Relaxed surfaces of CsC15Nb30O6 (P-31m)

Miller indices refer to the conventional cell with roughly a = 5.4 Å, c = 29.7 Å. A slab's termination, or an adsorbate's site, needn't be the most stable one. Unless it was free, the lattice is the bulk crystal's, which may come from another functional.

A (0001) slab (30 C, 2 Cs, 60 Nb and 12 O atoms), relaxed in r2SCAN:
104
Lattice="5.4287 0 0 0 9.4029 0 0 0 46.0873" pbc="T T F"
Cs 0.006 0 8.489
O 1.813 0 10.716
O 4.537 1.548 10.721
O 1.813 3.121 10.746
O 4.529 4.701 10.749
O 1.813 6.282 10.746
O 4.537 7.855 10.721
Nb 3.629 3.133 11.833
Nb 0.914 4.701 11.829
Nb 3.629 6.27 11.833
Nb 3.608 0 11.875
Nb 0.917 1.58 11.874
Nb 0.917 7.823 11.874
C 0.004 0 13.119
C 2.723 1.572 13.117
C 0.005 3.139 13.105
C 2.724 4.701 13.094
C 0.005 6.264 13.105
C 2.723 7.831 13.117
Nb 1.814 0 14.31
Nb 4.528 1.571 14.306
Nb 1.818 3.137 14.297
Nb 4.535 4.701 14.291
Nb 1.818 6.266 14.297
Nb 4.528 7.832 14.306
Nb 3.623 0 16.819
Nb 0.908 1.568 16.819
Nb 3.621 3.135 16.818
Nb 0.906 4.701 16.818
Nb 3.621 6.267 16.818
Nb 0.908 7.835 16.819
C 0.004 0 18.058
C 2.717 1.568 18.058
C 0.002 3.135 18.058
C 2.716 4.701 18.058
C 0.002 6.268 18.058
C 2.717 7.835 18.058
Nb 1.813 0 19.299
Nb 4.527 1.567 19.298
Nb 1.812 3.135 19.298
Nb 4.525 4.701 19.298
Nb 1.812 6.268 19.298
Nb 4.527 7.836 19.298
Nb 3.619 0 21.8
Nb 0.904 1.567 21.8
Nb 3.619 3.134 21.8
Nb 0.905 4.701 21.8
Nb 3.619 6.269 21.8
Nb 0.904 7.836 21.8
C 0 0 23.044
C 2.714 1.567 23.044
C 0 3.134 23.044
C 2.714 4.701 23.044
C 0 6.269 23.044
C 2.714 7.836 23.044
Nb 1.81 0 24.287
Nb 4.524 1.567 24.287
Nb 1.81 3.134 24.287
Nb 4.525 4.701 24.287
Nb 1.81 6.269 24.287
Nb 4.524 7.836 24.287
Nb 3.618 0 26.789
Nb 0.902 1.567 26.789
Nb 3.616 3.134 26.789
Nb 0.901 4.701 26.789
Nb 3.616 6.269 26.789
Nb 0.902 7.836 26.789
C 5.428 0 28.03
C 2.712 1.567 28.029
C 5.426 3.134 28.029
C 2.711 4.701 28.029
C 5.426 6.269 28.029
C 2.712 7.836 28.029
Nb 1.809 0 29.27
Nb 4.522 1.566 29.269
Nb 1.807 3.133 29.268
Nb 4.52 4.701 29.268
Nb 1.807 6.269 29.268
Nb 4.522 7.837 29.269
Nb 3.608 0 31.796
Nb 0.896 1.565 31.791
Nb 3.615 3.131 31.782
Nb 0.9 4.701 31.777
Nb 3.615 6.272 31.782
Nb 0.896 7.838 31.791
C 5.42 0 32.994
C 2.709 1.562 32.983
C 5.42 3.129 32.97
C 2.711 4.701 32.969
C 5.42 6.274 32.97
C 2.709 7.841 32.983
Nb 1.797 3.121 34.214
Nb 4.535 4.701 34.212
Nb 1.797 6.282 34.214
Nb 1.8 0 34.259
Nb 4.514 1.568 34.254
Nb 4.514 7.835 34.254
O 3.614 0 35.338
O 0.901 1.58 35.341
O 0.901 7.822 35.341
O 3.606 3.153 35.366
O 0.901 4.701 35.371
O 3.606 6.249 35.366
Cs 2.708 4.701 37.599

A (2-1-12) slab (60 C, 4 Cs, 120 Nb and 24 O atoms), relaxed in r2SCAN:
208
Lattice="9.4029 0 0 0 30.1993 0 0 0 29.2735" pbc="T T F"
O 3.11 12.096 8.379
O 6.293 12.096 8.379
Nb 1.555 6.27 8.494
Nb 4.701 6.271 8.522
Nb 7.848 6.27 8.494
C 0 4.884 8.812
C 3.126 4.901 8.816
C 6.277 4.901 8.816
O 0 12.536 8.87
Nb 1.543 11.345 9.313
Nb 4.701 11.292 9.317
Nb 7.86 11.345 9.313
Nb 1.569 3.629 9.604
Nb 4.701 3.632 9.597
Nb 7.834 3.629 9.604
C 0 9.858 9.615
C 3.167 9.822 9.797
C 6.235 9.822 9.797
Nb 0 0.973 10.138
Nb 3.134 0.976 10.137
Nb 6.269 0.976 10.137
Nb 1.56 8.498 10.358
Nb 4.701 8.494 10.415
Nb 7.843 8.498 10.358
C 1.567 29.764 10.538
C 4.701 29.767 10.538
C 7.836 29.764 10.538
Nb 0 5.801 10.962
Nb 3.136 5.805 10.971
Nb 6.267 5.805 10.971
Nb 4.701 20.895 11.049
O 4.701 12.003 11.123
Cs 0 14.538 11.056
Nb 1.566 20.898 11.057
Nb 7.837 20.898 11.057
O 1.569 12.004 11.17
O 7.834 12.004 11.17
Nb 0 28.463 11.302
Nb 3.135 28.466 11.302
Nb 6.268 28.466 11.302
C 0 19.564 11.412
C 3.14 19.566 11.404
C 6.263 19.566 11.404
C 1.569 4.4 11.624
C 4.701 4.399 11.623
C 7.834 4.4 11.624
Nb 0 10.621 11.834
Nb 1.567 25.836 11.765
Nb 4.701 25.836 11.765
Nb 7.835 25.836 11.765
Nb 3.116 10.643 11.864
Nb 6.287 10.643 11.864
C 0 24.474 12.248
C 3.135 24.474 12.247
C 6.268 24.474 12.247
Nb 0 3.018 12.256
Nb 3.134 3.016 12.256
Nb 6.269 3.016 12.256
Nb 1.584 18.292 12.267
Nb 4.701 18.285 12.271
Nb 7.819 18.292 12.267
C 1.569 9.216 12.389
C 4.701 9.244 12.432
C 7.834 9.216 12.389
Nb 1.567 0.442 12.685
Nb 4.701 0.442 12.686
Nb 7.836 0.442 12.685
O 0 16.926 12.81
O 3.139 16.919 12.824
O 6.264 16.919 12.824
Nb 1.567 23.085 12.902
Nb 4.701 23.084 12.899
Nb 7.835 23.085 12.902
Nb 0 7.903 13.061
Nb 3.136 7.901 13.069
Nb 6.267 7.901 13.069
Cs 4.701 14.169 13.334
C 0 29.246 13.314
C 3.134 29.247 13.314
C 6.268 29.247 13.314
Nb 1.567 5.263 13.641
Nb 4.701 5.258 13.643
Nb 7.836 5.263 13.641
Nb 0 20.42 13.564
Nb 3.134 20.414 13.561
Nb 6.269 20.414 13.561
O 0 11.431 13.818
O 3.157 11.441 13.846
O 6.245 11.441 13.846
Nb 1.567 27.851 13.946
Nb 4.701 27.852 13.946
Nb 7.836 27.851 13.946
C 1.572 19.058 14.205
C 4.701 19.054 14.209
C 7.831 19.058 14.205
C 0 3.88 14.298
C 3.134 3.879 14.298
C 6.269 3.879 14.298
Nb 1.569 10.133 14.423
Nb 7.834 10.133 14.423
Nb 0 25.287 14.364
Nb 3.135 25.286 14.364
Nb 6.268 25.286 14.364
Nb 4.701 10.134 14.473
Nb 0 17.626 14.8
Nb 1.567 2.473 14.909
Nb 4.701 2.472 14.909
Nb 7.836 2.473 14.909
Nb 3.133 17.627 14.85
Nb 6.27 17.627 14.85
C 1.567 23.881 14.976
C 4.701 23.88 14.975
C 7.835 23.881 14.976
C 0 8.705 15.064
C 3.129 8.702 15.068
C 6.274 8.702 15.068
Nb 0 30.107 15.328
Nb 3.134 30.107 15.328
Nb 6.269 30.107 15.328
O 1.544 16.318 15.428
O 7.859 16.318 15.428
O 4.701 16.329 15.455
Nb 0 22.501 15.631
Nb 3.135 22.497 15.632
Nb 6.268 22.497 15.632
Nb 1.568 7.346 15.712
Nb 4.701 7.34 15.71
Nb 7.835 7.346 15.712
Cs 0 13.59 15.939
C 1.567 28.712 15.959
C 4.701 28.712 15.959
C 7.836 28.712 15.959
Nb 1.566 19.858 16.205
Nb 4.701 19.857 16.213
Nb 7.837 19.858 16.205
Nb 0 4.675 16.375
Nb 3.134 4.675 16.372
Nb 6.269 4.675 16.372
O 1.563 10.84 16.45
O 7.84 10.84 16.45
O 4.701 10.833 16.463
Nb 0 27.318 16.588
Nb 3.135 27.318 16.589
Nb 6.268 27.318 16.589
C 0 18.516 16.841
C 3.133 18.544 16.884
C 6.27 18.544 16.884
C 1.567 3.285 17.026
C 4.701 3.285 17.026
C 7.836 3.285 17.026
Nb 0 9.474 17.003
Nb 3.117 9.467 17.007
Nb 6.286 9.467 17.007
Nb 1.568 24.743 17.018
Nb 4.701 24.742 17.017
Nb 7.835 24.743 17.018
Nb 1.585 17.117 17.41
Nb 4.701 17.138 17.44
Nb 7.817 17.117 17.41
Nb 0 1.923 17.508
Nb 3.134 1.924 17.509
Nb 6.269 1.924 17.509
C 3.133 23.36 17.649
C 6.27 23.36 17.649
C 0 23.36 17.651
C 1.562 8.194 17.869
C 4.701 8.196 17.862
C 7.841 8.194 17.869
Nb 1.567 29.493 17.972
Nb 4.701 29.496 17.972
Nb 7.836 29.493 17.972
O 3.133 15.756 18.104
O 6.27 15.756 18.104
Nb 0 6.865 18.225
Nb 3.135 6.861 18.216
Nb 6.267 6.861 18.216
Cs 4.701 13.221 18.217
O 0 15.756 18.151
Nb 1.565 21.955 18.302
Nb 4.701 21.959 18.311
Nb 7.838 21.955 18.302
C 0 28.192 18.735
C 3.135 28.194 18.736
C 6.268 28.194 18.736
Nb 0 19.266 18.858
Nb 3.141 19.261 18.916
Nb 6.262 19.261 18.916
Nb 1.567 26.783 19.137
Nb 4.701 26.786 19.136
Nb 7.836 26.783 19.137
C 1.534 17.938 19.476
C 7.869 17.938 19.476
C 4.701 17.901 19.659
Nb 0 24.128 19.677
Nb 3.132 24.131 19.67
Nb 6.27 24.131 19.67
Nb 3.159 16.414 19.961
Nb 6.244 16.414 19.961
Nb 0 16.467 19.956
O 4.701 15.224 20.404
C 1.576 22.859 20.458
C 4.701 22.875 20.461
C 7.827 22.859 20.458
Nb 0 21.489 20.751
Nb 3.147 21.489 20.779
Nb 6.256 21.489 20.779
O 1.592 15.664 20.894
O 7.811 15.664 20.894

A (2-1-13) slab (60 C, 4 Cs, 120 Nb and 24 O atoms), relaxed in r2SCAN with the first 104 atoms held:
208
Lattice="9.4029 0 0 4.7014 30.8032 0 0 0 29.8082" pbc="T T F"
Nb 4.701 17.625 12.443
Nb 3.133 7.473 12.486
Nb 6.27 7.473 12.486
Nb 9.403 7.474 12.484
Nb 7.827 17.621 12.458
Nb 10.979 17.621 12.458
Nb 6.269 27.929 12.464
Nb 9.403 27.929 12.463
Nb 12.537 27.929 12.464
Nb 1.567 4.807 12.693
Nb 4.701 4.807 12.692
Nb 7.836 4.807 12.693
Nb 4.701 25.277 12.675
Nb 7.836 25.277 12.675
Nb 10.97 25.277 12.675
O 3.139 16.302 13.032
O 6.264 16.302 13.032
O 9.403 16.304 13.024
C 3.134 3.373 13.238
C 6.269 3.373 13.238
C 9.403 3.373 13.238
Cs 4.701 13.608 13.229
C 6.269 23.842 13.22
C 9.403 23.842 13.22
C 12.537 23.842 13.22
O 3.139 10.913 13.426
O 6.264 10.913 13.426
O 9.403 10.911 13.433
Nb 1.567 1.938 13.782
Nb 4.701 1.938 13.783
Nb 7.836 1.938 13.782
Nb 4.701 22.408 13.765
Nb 7.836 22.408 13.765
Nb 10.97 22.408 13.765
Nb 1.576 9.594 14
Nb 4.701 9.59 14.014
Nb 7.827 9.594 14
Nb 3.133 19.742 13.971
Nb 6.27 19.742 13.971
Nb 9.403 19.742 13.973
Nb 4.701 30.089 13.994
Nb 7.836 30.089 13.994
Nb 10.97 30.089 13.994
C 3.134 8.141 14.545
C 6.269 8.141 14.545
C 9.403 8.146 14.546
C 4.701 18.352 14.529
C 7.836 18.356 14.53
C 10.97 18.356 14.53
C 6.269 28.65 14.537
C 9.403 28.65 14.537
C 12.537 28.65 14.537
Nb 1.568 6.756 15.104
Nb 4.701 6.756 15.102
Nb 7.834 6.756 15.104
Nb 3.126 16.904 15.075
Nb 6.277 16.904 15.075
Nb 9.403 16.907 15.061
Nb 4.701 27.212 15.081
Nb 7.836 27.212 15.081
Nb 10.97 27.212 15.081
Nb 3.134 4.089 15.31
Nb 6.268 4.089 15.31
Nb 9.403 4.089 15.31
Nb 6.268 24.56 15.293
Nb 9.403 24.56 15.292
Nb 12.537 24.56 15.293
O 4.701 15.586 15.642
O 7.84 15.585 15.649
O 10.966 15.585 15.649
Cs 9.403 12.89 15.846
C 4.701 23.125 15.837
C 7.836 23.125 15.837
C 10.97 23.125 15.837
C 1.567 2.655 15.855
C 4.701 2.655 15.855
C 7.836 2.655 15.855
O 1.563 10.196 16.043
O 7.84 10.196 16.043
O 4.701 10.194 16.051
Nb 3.134 1.22 16.4
Nb 6.268 1.22 16.4
Nb 9.403 1.22 16.4
Nb 6.268 21.691 16.382
Nb 9.403 21.691 16.383
Nb 12.537 21.691 16.382
Nb 3.126 8.877 16.617
Nb 6.277 8.877 16.617
Nb 9.403 8.873 16.632
Nb 4.701 19.024 16.591
Nb 7.834 19.025 16.589
Nb 10.971 19.025 16.589
Nb 6.269 29.371 16.611
Nb 9.403 29.371 16.612
Nb 12.537 29.371 16.611
C 3.134 17.639 17.148
C 6.269 17.639 17.148
C 9.403 17.634 17.147
C 1.567 7.424 17.163
C 4.701 7.428 17.164
C 7.836 7.424 17.163
C 4.701 27.933 17.155
C 7.836 27.933 17.155
C 10.97 27.933 17.155
O 3.094 11.885 7.999
O 6.309 11.885 7.999
O 9.403 12.264 8.538
Nb 4.701 10.97 8.905
Nb 7.824 11.083 8.895
Nb 10.982 11.083 8.895
C 9.403 9.548 9.134
C 3.161 9.49 9.256
C 6.242 9.49 9.256
Nb 1.555 8.248 9.876
Nb 4.701 8.188 9.913
Nb 7.847 8.248 9.876
Nb 3.134 5.519 10.211
Nb 6.268 5.519 10.211
Nb 9.403 5.522 10.209
C 1.568 4.069 10.501
C 4.701 4.067 10.498
C 7.835 4.069 10.501
O 4.701 11.626 10.75
O 7.835 11.642 10.789
O 10.971 11.642 10.789
Cs 9.403 14.159 10.787
Nb 3.136 2.72 11.182
Nb 6.267 2.72 11.182
Nb 9.403 2.725 11.183
Nb 9.403 10.232 11.408
Nb 3.124 10.252 11.396
Nb 6.278 10.252 11.396
Nb 6.269 30.777 11.507
Nb 9.403 30.777 11.506
Nb 12.537 30.777 11.507
Nb 4.701 20.366 11.559
Nb 7.837 20.366 11.567
Nb 10.968 20.366 11.567
C 3.136 18.997 11.742
C 6.267 18.997 11.742
C 9.403 18.993 11.749
C 4.701 29.324 11.814
C 7.836 29.324 11.813
C 10.969 29.324 11.813
C 1.568 8.828 11.928
C 4.701 8.84 11.933
C 7.835 8.828 11.928
Nb 3.136 6.025 17.578
Nb 6.267 6.025 17.578
Nb 9.403 6.026 17.584
Nb 7.819 16.214 17.648
Nb 10.987 16.214 17.648
Nb 4.701 16.23 17.658
Nb 6.268 26.483 17.663
Nb 9.403 26.483 17.663
Nb 12.537 26.483 17.663
Nb 1.567 3.301 17.917
Nb 4.701 3.3 17.918
Nb 7.835 3.301 17.917
Nb 4.701 23.855 17.913
Nb 7.836 23.856 17.914
Nb 10.97 23.856 17.914
Cs 4.701 12.305 18.238
O 3.13 14.813 18.251
O 6.273 14.813 18.251
O 9.403 14.819 18.302
C 6.269 22.426 18.432
C 9.403 22.425 18.432
C 12.536 22.426 18.432
C 3.134 1.931 18.588
C 6.268 1.931 18.588
C 9.403 1.931 18.589
Nb 1.567 0.488 18.891
Nb 4.701 0.488 18.893
Nb 7.836 0.488 18.891
Nb 4.701 20.953 18.966
Nb 7.834 20.953 18.962
Nb 10.971 20.953 18.962
Nb 3.146 18.241 19.235
Nb 6.257 18.241 19.235
Nb 9.403 18.266 19.203
Nb 4.701 28.561 19.215
Nb 7.836 28.559 19.215
Nb 10.97 28.559 19.215
C 7.867 16.918 19.76
C 10.939 16.918 19.76
C 4.701 16.865 19.927
C 6.268 27.204 19.87
C 9.403 27.202 19.869
C 12.537 27.204 19.87
Nb 3.153 15.361 20.148
Nb 6.25 15.361 20.148
Nb 4.701 25.761 20.149
Nb 7.836 25.759 20.149
Nb 10.97 25.759 20.149
Nb 9.403 15.433 20.151
O 4.701 14.149 20.507
Nb 6.27 23.038 20.497
Nb 9.403 23.035 20.5
Nb 12.536 23.038 20.497
O 7.805 14.57 21.051
O 11.001 14.57 21.051
C 4.701 21.721 21.178
C 7.83 21.71 21.178
C 10.976 21.71 21.178
Nb 3.144 20.311 21.344
Nb 6.259 20.311 21.344
Nb 9.403 20.323 21.343

A (2-1-13) slab (60 C, 4 Cs, 120 Nb and 24 O atoms), relaxed in r2SCAN with the first 135 atoms held:
208
Lattice="9.4029 0 0 4.7014 30.8032 0 0 0 31.6928" pbc="T T F"
Nb 3.133 7.473 12.486
Nb 6.27 7.473 12.486
Nb 9.403 7.474 12.484
Nb 6.269 27.929 12.464
Nb 9.403 27.929 12.463
Nb 12.537 27.929 12.464
Nb 1.567 4.807 12.693
Nb 4.701 4.807 12.692
Nb 7.836 4.807 12.693
Nb 4.701 25.277 12.675
Nb 7.836 25.277 12.675
Nb 10.97 25.277 12.675
C 3.134 3.373 13.238
C 6.269 3.373 13.238
C 9.403 3.373 13.238
Cs 4.701 13.608 13.229
C 6.269 23.842 13.22
C 9.403 23.842 13.22
C 12.537 23.842 13.22
O 3.139 10.913 13.426
O 6.264 10.913 13.426
O 9.403 10.911 13.433
Nb 1.567 1.938 13.782
Nb 4.701 1.938 13.783
Nb 7.836 1.938 13.782
Nb 4.701 22.408 13.765
Nb 7.836 22.408 13.765
Nb 10.97 22.408 13.765
Nb 1.576 9.594 14
Nb 4.701 9.59 14.014
Nb 7.827 9.594 14
Nb 3.133 19.742 13.971
Nb 6.27 19.742 13.971
Nb 9.403 19.742 13.973
Nb 4.701 30.089 13.994
Nb 7.836 30.089 13.994
Nb 10.97 30.089 13.994
C 3.134 8.141 14.545
C 6.269 8.141 14.545
C 9.403 8.146 14.546
C 4.701 18.352 14.529
C 7.836 18.356 14.53
C 10.97 18.356 14.53
C 6.269 28.65 14.537
C 9.403 28.65 14.537
C 12.537 28.65 14.537
Nb 1.568 6.756 15.104
Nb 4.701 6.756 15.102
Nb 7.834 6.756 15.104
Nb 3.126 16.904 15.075
Nb 6.277 16.904 15.075
Nb 9.403 16.907 15.061
Nb 4.701 27.212 15.081
Nb 7.836 27.212 15.081
Nb 10.97 27.212 15.081
Nb 3.134 4.089 15.31
Nb 6.268 4.089 15.31
Nb 9.403 4.089 15.31
Nb 6.268 24.56 15.293
Nb 9.403 24.56 15.292
Nb 12.537 24.56 15.293
O 4.701 15.586 15.642
O 7.84 15.585 15.649
O 10.966 15.585 15.649
Cs 9.403 12.89 15.846
C 4.701 23.125 15.837
C 7.836 23.125 15.837
C 10.97 23.125 15.837
C 1.567 2.655 15.855
C 4.701 2.655 15.855
C 7.836 2.655 15.855
O 1.563 10.196 16.043
O 7.84 10.196 16.043
O 4.701 10.194 16.051
Nb 3.134 1.22 16.4
Nb 6.268 1.22 16.4
Nb 9.403 1.22 16.4
Nb 6.268 21.691 16.382
Nb 9.403 21.691 16.383
Nb 12.537 21.691 16.382
Nb 3.126 8.877 16.617
Nb 6.277 8.877 16.617
Nb 9.403 8.873 16.632
Nb 4.701 19.024 16.591
Nb 7.834 19.025 16.589
Nb 10.971 19.025 16.589
Nb 6.269 29.371 16.611
Nb 9.403 29.371 16.612
Nb 12.537 29.371 16.611
C 3.134 17.639 17.148
C 6.269 17.639 17.148
C 9.403 17.634 17.147
C 1.567 7.424 17.163
C 4.701 7.428 17.164
C 7.836 7.424 17.163
C 4.701 27.933 17.155
C 7.836 27.933 17.155
C 10.97 27.933 17.155
Nb 3.133 6.038 17.722
Nb 6.27 6.038 17.722
Nb 9.403 6.039 17.719
Nb 4.701 16.19 17.679
Nb 7.827 16.186 17.693
Nb 10.979 16.186 17.693
Nb 6.269 26.494 17.699
Nb 9.403 26.494 17.699
Nb 12.537 26.494 17.699
Nb 1.567 3.372 17.928
Nb 4.701 3.372 17.928
Nb 7.836 3.372 17.928
Nb 4.701 23.842 17.91
Nb 7.836 23.842 17.91
Nb 10.97 23.842 17.91
O 3.139 14.867 18.267
O 6.264 14.867 18.267
O 9.403 14.869 18.26
C 3.134 1.938 18.473
C 6.269 1.938 18.473
C 9.403 1.938 18.473
Cs 4.701 12.173 18.464
C 6.269 22.407 18.455
C 9.403 22.407 18.455
C 12.537 22.407 18.455
Nb 1.567 0.503 19.018
Nb 4.701 0.503 19.018
Nb 7.836 0.503 19.018
Nb 4.701 20.973 19
Nb 7.836 20.973 19
Nb 10.97 20.973 19
Nb 3.133 18.307 19.207
Nb 6.27 18.307 19.207
Nb 9.403 18.306 19.209
Nb 4.701 28.654 19.229
Nb 7.836 28.654 19.229
Nb 10.97 28.654 19.229
O 3.102 11.945 8.04
O 6.301 11.945 8.04
O 9.403 12.24 8.468
Nb 4.701 10.993 8.914
Nb 7.811 11.072 8.895
Nb 10.994 11.072 8.895
C 3.157 9.502 9.241
C 6.246 9.502 9.241
C 9.403 9.544 9.154
Nb 1.558 8.248 9.878
Nb 4.701 8.206 9.906
Nb 7.845 8.248 9.878
Nb 3.135 5.521 10.215
Nb 6.268 5.521 10.215
Nb 9.403 5.525 10.212
Cs 9.403 14.276 10.364
C 1.569 4.072 10.499
C 4.701 4.069 10.498
C 7.834 4.072 10.499
O 4.701 11.641 10.77
O 7.842 11.66 10.777
O 10.964 11.66 10.777
Nb 3.135 2.724 11.181
Nb 6.268 2.724 11.181
Nb 9.403 2.73 11.181
Nb 9.403 10.243 11.411
Nb 3.122 10.254 11.392
Nb 6.281 10.254 11.392
Nb 6.269 30.777 11.514
Nb 9.403 30.776 11.513
Nb 12.536 30.777 11.514
C 4.701 29.324 11.815
C 7.836 29.324 11.814
C 10.97 29.324 11.814
C 1.565 8.831 11.927
C 4.701 8.844 11.932
C 7.838 8.831 11.927
C 4.701 16.94 19.763
C 7.847 16.947 19.768
C 10.958 16.947 19.768
C 6.268 27.259 19.879
C 9.403 27.258 19.878
C 12.537 27.259 19.879
Nb 4.701 25.807 20.179
Nb 7.836 25.806 20.179
Nb 10.97 25.806 20.179
Nb 3.118 15.533 20.301
Nb 6.285 15.533 20.301
Nb 9.403 15.498 20.283
Nb 9.403 23.047 20.513
Nb 6.268 23.05 20.515
Nb 12.538 23.05 20.515
O 4.701 14.121 20.855
O 7.836 14.156 20.946
O 10.969 14.156 20.946
C 4.701 21.702 21.196
C 7.836 21.704 21.196
C 10.97 21.704 21.196
Nb 9.403 20.25 21.488
Nb 3.13 20.251 21.472
Nb 6.273 20.251 21.472
Nb 4.701 17.491 21.82
Nb 7.82 17.55 21.802
Nb 10.985 17.55 21.802
C 9.403 16.304 22.322
C 3.131 16.211 22.538
C 6.272 16.211 22.538
Nb 4.701 14.633 22.741
Nb 7.79 14.702 22.818
Nb 11.015 14.702 22.818
O 3.122 13.584 23.334
O 6.281 13.584 23.334
O 9.403 14.17 23.842

A (2-1-11) slab (60 C, 4 Cs, 120 Nb and 24 O atoms), relaxed in r2SCAN with the first 86 atoms held:
208
Lattice="9.4029 0 0 4.7014 29.8311 0 0 0 28.665" pbc="T T F"
O 3.139 17.163 12.262
O 6.264 17.163 12.262
O 9.403 17.164 12.255
Nb 4.701 28.263 12.366
Nb 7.836 28.263 12.366
Nb 10.97 28.263 12.366
C 1.567 9.642 12.481
C 4.701 9.646 12.482
C 7.836 9.642 12.481
Nb 6.27 20.715 12.584
Nb 9.403 20.714 12.586
Nb 12.536 20.715 12.584
Nb 3.134 3.401 12.82
Nb 6.268 3.401 12.82
Nb 9.403 3.401 12.82
Cs 4.701 14.545 12.929
Nb 6.268 25.689 13.039
Nb 9.403 25.69 13.039
Nb 12.537 25.689 13.039
Nb 3.133 8.375 13.275
Nb 6.27 8.375 13.275
Nb 9.403 8.376 13.273
C 4.701 19.444 13.377
C 7.836 19.449 13.377
C 10.97 19.449 13.377
Nb 1.567 0.827 13.493
Nb 4.701 0.827 13.493
Nb 7.836 0.827 13.493
O 3.139 11.927 13.596
O 6.264 11.927 13.596
O 9.403 11.926 13.604
C 4.701 24.372 13.827
C 7.836 24.372 13.827
C 10.97 24.372 13.827
Nb 1.567 5.787 13.946
Nb 4.701 5.787 13.946
Nb 7.836 5.787 13.946
Nb 3.126 18.114 14.169
Nb 6.277 18.114 14.169
Nb 9.403 18.115 14.154
C 4.701 29.337 14.281
C 7.836 29.337 14.281
C 10.97 29.337 14.281
Nb 4.701 10.728 14.408
Nb 7.827 10.729 14.393
Nb 10.979 10.729 14.393
Nb 6.268 23.056 14.615
Nb 9.403 23.056 14.616
Nb 12.537 23.056 14.615
C 3.134 4.471 14.735
C 6.269 4.471 14.735
C 9.403 4.471 14.735
O 4.701 16.917 14.958
O 7.84 16.916 14.966
O 10.966 16.916 14.966
Nb 6.269 28.016 15.069
Nb 9.403 28.016 15.069
Nb 12.537 28.016 15.069
C 3.134 9.395 15.184
C 6.269 9.395 15.184
C 9.403 9.399 15.185
Nb 4.701 20.468 15.289
Nb 7.834 20.468 15.287
Nb 10.971 20.468 15.287
Nb 1.567 3.154 15.523
Nb 4.701 3.154 15.523
Nb 7.836 3.154 15.523
Cs 9.403 14.298 15.632
Nb 4.701 25.443 15.742
Nb 7.836 25.443 15.742
Nb 10.97 25.443 15.742
Nb 1.568 8.128 15.978
Nb 4.701 8.129 15.976
Nb 7.834 8.128 15.978
C 3.134 19.202 16.081
C 6.269 19.202 16.081
C 9.403 19.197 16.08
Nb 3.134 0.58 16.196
Nb 6.269 0.58 16.196
Nb 9.403 0.58 16.196
O 4.701 11.679 16.307
O 7.84 11.68 16.299
O 10.966 11.68 16.299
C 6.269 24.125 16.53
C 9.403 24.125 16.53
C 12.537 24.125 16.53
O 3.102 11.959 8.089
O 6.301 11.959 8.089
O 9.403 12.492 8.568
Nb 1.556 6.247 8.816
Nb 4.701 6.236 8.819
Nb 7.846 6.247 8.816
Nb 4.701 11.278 9.135
Nb 7.857 11.357 9.126
Nb 10.949 11.357 9.126
C 3.129 4.9 9.233
C 6.274 4.9 9.233
C 9.403 4.888 9.235
C 9.403 9.911 9.603
C 3.167 9.889 9.787
C 6.236 9.889 9.787
Nb 1.569 3.711 10.142
Nb 4.701 3.712 10.138
Nb 7.834 3.711 10.142
Nb 4.701 20.972 10.1
Nb 7.838 20.973 10.104
Nb 10.968 20.973 10.104
Nb 1.556 8.679 10.532
Nb 7.847 8.679 10.532
Cs 9.403 14.721 10.531
C 3.137 19.655 10.544
C 6.266 19.655 10.544
C 9.403 19.651 10.55
Nb 4.701 8.657 10.571
Nb 4.701 25.956 10.585
Nb 7.836 25.956 10.585
Nb 10.97 25.956 10.585
O 4.701 12.211 10.845
Nb 3.134 1.089 10.93
Nb 6.269 1.089 10.93
Nb 9.403 1.087 10.929
O 7.83 12.227 10.898
O 10.975 12.227 10.898
C 6.269 24.627 11.011
C 9.403 24.627 11.011
C 12.537 24.627 11.011
Nb 3.133 6.056 11.269
Nb 6.27 6.056 11.269
Nb 9.403 6.054 11.266
Nb 4.701 18.471 11.535
Nb 7.824 18.472 11.536
Nb 10.982 18.472 11.536
C 6.268 29.575 11.511
C 9.403 29.577 11.511
C 12.537 29.575 11.511
Nb 9.403 10.938 11.728
Nb 3.117 10.956 11.737
Nb 6.285 10.956 11.737
Nb 4.701 23.349 11.82
Nb 7.836 23.348 11.822
Nb 10.97 23.348 11.822
C 1.568 4.707 12.06
C 4.701 4.708 12.059
C 7.835 4.707 12.06
Nb 3.134 5.474 16.753
Nb 6.269 5.474 16.753
Nb 9.403 5.473 16.754
Nb 4.701 17.898 16.83
Nb 7.817 17.881 16.821
Nb 10.988 17.881 16.821
Nb 3.122 10.369 17.024
Nb 6.281 10.369 17.024
Nb 9.403 10.371 17.025
C 6.269 29.091 16.961
C 9.403 29.091 16.962
C 12.537 29.091 16.961
Nb 4.701 22.76 17.271
Nb 7.835 22.76 17.27
Nb 10.971 22.76 17.27
C 1.567 4.166 17.545
C 4.701 4.166 17.545
C 7.836 4.166 17.545
O 3.129 16.604 17.656
O 6.274 16.604 17.656
O 9.403 16.621 17.709
Nb 4.701 27.727 17.718
Nb 7.836 27.727 17.719
Nb 10.97 27.727 17.719
C 1.564 9.184 18.018
C 4.701 9.188 18.013
C 7.838 9.184 18.018
Cs 4.701 14.108 18.027
Nb 6.257 20.15 18.038
Nb 12.549 20.15 18.038
Nb 9.403 20.173 18.005
Nb 3.134 2.823 18.108
Nb 6.269 2.823 18.108
Nb 9.403 2.822 18.109
Nb 3.136 7.865 18.453
Nb 6.267 7.865 18.453
Nb 9.403 7.866 18.457
Nb 6.269 25.091 18.499
Nb 9.403 25.095 18.5
Nb 12.537 25.091 18.499
C 7.869 18.93 18.778
C 10.937 18.93 18.778
Nb 1.567 0.21 18.89
Nb 4.701 0.21 18.891
Nb 7.836 0.21 18.89
C 4.701 18.908 18.962
C 4.701 23.818 19.313
C 7.831 23.812 19.314
C 10.975 23.812 19.314
Nb 3.156 17.464 19.434
Nb 6.247 17.464 19.434
Nb 9.403 17.541 19.425
Nb 6.26 22.491 19.766
Nb 9.403 22.51 19.767
Nb 12.545 22.491 19.766
C 4.701 28.84 19.772
C 7.836 28.84 19.773
C 10.97 28.84 19.773
O 4.701 16.328 19.99
Nb 6.268 27.485 20.18
Nb 9.403 27.486 20.183
Nb 12.538 27.485 20.18
O 7.803 16.852 20.465
O 11.003 16.852 20.465
